Relaxed structures: amorphous La0.5Ti0.5O1.07N0.46 on 4H-SiC

The learned potential PET-MAD made the insulator by melting and quenching. DFT then relaxed each cell, the stacks only partly.

A periodic stack with two interfaces, and hydrogen caps where the channel is cut (C120H24La19N21O47Si120Ti19), relaxed in r2SCAN:
370
Lattice="9.2284 5.328 0 -9.2284 5.328 0 0 0 45.8083" pbc="T T T"
Si -6.105 5.346 0
Si 9.201 5.338 0.017
Si 6.086 5.388 0.038
Si 1.531 8.023 -0.002
Si -0.015 5.35 0.053
Si 3.062 5.316 0.09
Si 4.584 8 0.111
C -3.084 7.095 0.54
C -0.004 1.778 0.612
C 3.085 1.8 0.569
C -1.542 4.436 0.642
C 1.525 4.427 0.621
C 4.599 4.438 0.631
C -7.687 4.465 0.601
C 7.649 4.454 0.601
C 0 7.134 0.64
C -3.092 1.81 0.665
C -4.613 4.438 0.671
C 3.048 7.104 0.663
Si -3.074 1.785 2.534
Si 0.003 1.778 2.498
Si 3.078 1.785 2.474
Si -7.69 4.444 2.505
Si -4.611 4.442 2.534
Si -1.54 4.437 2.515
Si 1.536 4.429 2.511
Si 4.612 4.43 2.512
Si 7.681 4.439 2.502
Si -3.079 7.102 2.469
Si 0 7.11 2.52
Si 3.067 7.104 2.541
C -1.538 0.888 3.142
C 1.538 0.888 3.142
C -6.152 3.552 3.142
C -3.076 3.552 3.142
C 0 3.552 3.142
C 3.076 3.552 3.142
C 6.152 3.552 3.142
C -4.614 6.216 3.142
C -1.538 6.216 3.142
C 1.538 6.216 3.142
C 4.614 6.216 3.142
C 0 8.88 3.142
Si -1.538 0.888 5.036
Si 1.538 0.888 5.036
Si -6.152 3.552 5.036
Si -3.076 3.552 5.036
Si 0 3.552 5.036
Si 3.076 3.552 5.036
Si 6.152 3.552 5.036
Si -4.614 6.216 5.036
Si -1.538 6.216 5.036
Si 1.538 6.216 5.036
Si 4.614 6.216 5.036
Si 0 8.88 5.036
C -3.076 1.776 5.666
C 0 1.776 5.666
C 3.076 1.776 5.666
C -7.69 4.44 5.666
C -4.614 4.44 5.666
C -1.538 4.44 5.666
C 1.538 4.44 5.666
C 4.614 4.44 5.666
C 7.69 4.44 5.666
C -3.076 7.104 5.666
C 0 7.104 5.666
C 3.076 7.104 5.666
Si -3.076 1.776 7.554
Si 0 1.776 7.554
Si 3.076 1.776 7.554
Si -7.69 4.44 7.554
Si -4.614 4.44 7.554
Si -1.538 4.44 7.554
Si 1.538 4.44 7.554
Si 4.614 4.44 7.554
Si 7.69 4.44 7.554
Si -3.076 7.104 7.554
Si 0 7.104 7.554
Si 3.076 7.104 7.554
C 0 0 8.178
C -4.614 2.664 8.178
C -1.538 2.664 8.178
C 1.538 2.664 8.178
C 4.614 2.664 8.178
C -6.152 5.328 8.178
C -3.076 5.328 8.178
C 0 5.328 8.178
C 3.076 5.328 8.178
C 6.152 5.328 8.178
C -1.538 7.992 8.178
C 1.538 7.992 8.178
Si 0 0 10.071
Si -4.614 2.664 10.071
Si -1.538 2.664 10.071
Si 1.538 2.664 10.071
Si 4.614 2.664 10.071
Si -6.152 5.328 10.071
Si -3.076 5.328 10.071
Si 0 5.328 10.071
Si 3.076 5.328 10.071
Si 6.152 5.328 10.071
Si -1.538 7.992 10.071
Si 1.538 7.992 10.071
C -3.076 1.776 10.702
C 0 1.776 10.702
C 3.076 1.776 10.702
C -7.69 4.44 10.702
C -4.614 4.44 10.702
C -1.538 4.44 10.702
C 1.538 4.44 10.702
C 4.614 4.44 10.702
C 7.69 4.44 10.702
C -3.076 7.104 10.702
C 0 7.104 10.702
C 3.076 7.104 10.702
H -3.076 1.776 11.772
H 0 1.776 11.772
H 3.076 1.776 11.772
H -7.69 4.44 11.772
H -4.614 4.44 11.772
H -1.538 4.44 11.772
H 1.538 4.44 11.772
H 4.614 4.44 11.772
H 7.69 4.44 11.772
H -3.076 7.104 11.772
H 0 7.104 11.772
H 3.076 7.104 11.772
H -3.076 1.776 15.632
H 0 1.776 15.632
H 3.076 1.776 15.632
H -7.69 4.44 15.632
H -4.614 4.44 15.632
H -1.538 4.44 15.632
H 1.538 4.44 15.632
H 4.614 4.44 15.632
H 7.69 4.44 15.632
H -3.076 7.104 15.632
H 0 7.104 15.632
H 3.076 7.104 15.632
C -3.076 1.776 16.702
C 0 1.776 16.702
C 3.076 1.776 16.702
C -7.69 4.44 16.702
C -4.614 4.44 16.702
C -1.538 4.44 16.702
C 1.538 4.44 16.702
C 4.614 4.44 16.702
C 7.69 4.44 16.702
C -3.076 7.104 16.702
C 0 7.104 16.702
C 3.076 7.104 16.702
Si 0 0 17.333
Si -4.614 2.664 17.333
Si -1.538 2.664 17.333
Si 1.538 2.664 17.333
Si 4.614 2.664 17.333
Si -6.152 5.328 17.333
Si -3.076 5.328 17.333
Si 0 5.328 17.333
Si 3.076 5.328 17.333
Si 6.152 5.328 17.333
Si -1.538 7.992 17.333
Si 1.538 7.992 17.333
C 0 0 19.227
C -4.614 2.664 19.227
C -1.538 2.664 19.227
C 1.538 2.664 19.227
C 4.614 2.664 19.227
C -6.152 5.328 19.227
C -3.076 5.328 19.227
C 0 5.328 19.227
C 3.076 5.328 19.227
C 6.152 5.328 19.227
C -1.538 7.992 19.227
C 1.538 7.992 19.227
Si -3.076 1.776 19.85
Si 0 1.776 19.85
Si 3.076 1.776 19.85
Si -7.69 4.44 19.85
Si -4.614 4.44 19.85
Si -1.538 4.44 19.85
Si 1.538 4.44 19.85
Si 4.614 4.44 19.85
Si 7.69 4.44 19.85
Si -3.076 7.104 19.85
Si 0 7.104 19.85
Si 3.076 7.104 19.85
C -3.076 1.776 21.738
C 0 1.776 21.738
C 3.076 1.776 21.738
C -7.69 4.44 21.738
C -4.614 4.44 21.738
C -1.538 4.44 21.738
C 1.538 4.44 21.738
C 4.614 4.44 21.738
C 7.69 4.44 21.738
C -3.076 7.104 21.738
C 0 7.104 21.738
C 3.076 7.104 21.738
Si -1.538 0.888 22.369
Si 1.538 0.888 22.369
Si -6.152 3.552 22.369
Si -3.076 3.552 22.369
Si 0 3.552 22.369
Si 3.076 3.552 22.369
Si 6.152 3.552 22.369
Si -4.614 6.216 22.369
Si -1.538 6.216 22.369
Si 1.538 6.216 22.369
Si 4.614 6.216 22.369
Si 0 8.88 22.369
C -1.538 0.888 24.262
C 1.538 0.888 24.262
C -6.152 3.552 24.262
C -3.076 3.552 24.262
C 0 3.552 24.262
C 3.076 3.552 24.262
C 6.152 3.552 24.262
C -4.614 6.216 24.262
C -1.538 6.216 24.262
C 1.538 6.216 24.262
C 4.614 6.216 24.262
C 0 8.88 24.262
Si -0.001 1.782 24.84
Si -4.61 4.445 24.918
Si -1.537 4.441 24.927
Si 1.537 4.446 24.888
Si 4.614 4.439 24.889
Si 7.682 4.434 24.855
Si -6.144 7.1 24.873
Si -3.064 7.101 24.922
Si 0.004 7.088 24.92
Si 3.082 7.098 24.888
Si 6.148 7.103 24.902
Si 1.545 9.754 24.861
C -6.148 7.082 26.729
C 0.006 1.774 26.756
C -4.611 4.445 26.824
C -1.526 4.421 26.827
C 1.534 4.437 26.767
C 4.627 4.425 26.762
C 7.686 4.44 26.778
C -3.035 7.11 26.82
C 0.027 7.081 26.809
C 3.11 7.094 26.759
C 6.161 7.085 26.794
C 1.545 9.725 26.796
Si 0.01 10.643 27.034
Si 1.561 2.654 27.291
Si -4.591 2.659 27.4
Si 3.092 5.315 27.374
Si 6.137 5.309 27.425
Si 1.578 7.922 27.448
Si -4.609 7.97 27.401
Si -1.544 2.645 27.455
Si -6.166 5.333 27.463
Si -3.051 5.33 27.467
Si 0 5.318 27.529
Si -1.471 7.997 27.471
O 1.532 2.682 28.96
O -1.482 2.473 29.051
O -4.557 2.635 29.071
N 4.471 2.639 29.091
O 6.12 5.188 29.064
O -3.016 5.344 29.093
N 3.062 5.268 29.102
O 1.792 7.882 29.056
O -1.269 8.168 29.067
N -6.342 5.418 29.151
N 0.088 5.275 29.26
Ti 1.595 4.377 29.841
Ti 3.078 1.806 29.932
Ti 3.461 7.005 30.197
Ti 4.785 4.338 30.274
La -4.493 4.505 30.727
La -1.552 6.606 30.713
La 1.071 9.363 30.801
La -2.176 1.428 30.87
O 2.813 3.576 31.124
N 4.685 6.005 31.265
O 5.728 3.354 31.439
O -5.59 6.313 31.514
N 3.09 8.21 31.53
O -0.091 0.728 31.701
O -0.079 7.768 31.828
O -2.981 3.314 32.257
La 4.081 2.654 32.989
N -0.555 5.048 32.964
Ti 0.704 0.708 33.387
Ti -2.159 4.51 33.504
O 1.191 9.653 33.467
O 1.909 2.083 33.561
O -3.133 6.211 33.564
La 4.263 7.241 33.581
La 0.45 7.457 34.041
O 3.105 4.811 34.337
O -0.386 1.233 34.704
La 0.753 3.755 34.685
O 5.795 5.493 34.767
O -1.522 3.719 35.073
N -4.261 3.617 35.244
Ti -2.892 7.042 35.226
O 2.506 7.489 35.241
O -1.495 8.184 35.182
Ti 4.486 4.564 35.489
N -4.537 7.956 35.605
O -6.719 5.715 36.051
Ti -2.914 3.752 36.351
La 7.897 5.416 36.408
O 0.299 5.901 36.407
N -2.576 5.842 36.613
Ti 3.156 1.88 36.66
O 1.927 3.2 36.741
La -6.077 3.657 36.791
O -2.511 1.977 37.175
O 4.42 4.967 37.259
Ti -1.073 6.429 37.509
La 2.153 5.431 37.818
O -3.975 3.938 38.043
O -1.416 8.204 37.953
O 0.076 0.321 38.232
O -5.38 6.91 38.362
La 5.579 3.38 38.621
Ti 5.739 7.04 38.784
O 3.799 7.117 38.857
O -1.251 5.397 39.096
O 6.421 5.406 39.21
O 1.094 6.999 39.242
Ti -2.958 4.494 39.493
O 1.364 4.302 39.646
La -0.028 9.171 39.702
La 0.049 2.156 39.866
N -2.596 2.761 40.059
Ti -5.337 6.553 40.225
Ti 2.66 7.483 40.417
Ti 0.23 5.482 40.622
N 2.179 9.151 40.629
N -4.413 8.032 40.745
N -4.018 5.215 40.83
O 2.286 1.648 41.048
O -0.347 0.292 41.256
O -0.771 7.152 41.466
N -0.462 4.053 41.551
O 1.681 6.255 41.825
O 4.055 7.156 41.775
La 3.116 3.658 42.456
La -3.3 3.233 42.553
La -7.513 5.312 42.696
La -3.138 6.821 42.676
La 7.331 4.785 42.856
Ti 0.047 7.027 43.225
Ti 3.044 7.004 43.344
Ti -0.111 3.626 43.374
N 4.649 2.816 43.919
N 1.453 2.708 43.955
N -1.371 7.997 44.022
N 1.576 7.988 44.022
N -1.554 2.695 44.056
N -0.035 5.395 44.135
O -3.132 5.094 44.156
O -5.949 5.303 44.199
O 9.137 5.288 44.181
O 3.079 5.4 44.217
O 5.952 5.6 44.229
O 4.407 7.934 44.26
Si 4.614 2.693 45.64
Si 1.534 2.648 45.703
Si -1.551 2.657 45.784
Si -3.083 5.281 45.794
Si -1.535 7.999 45.759
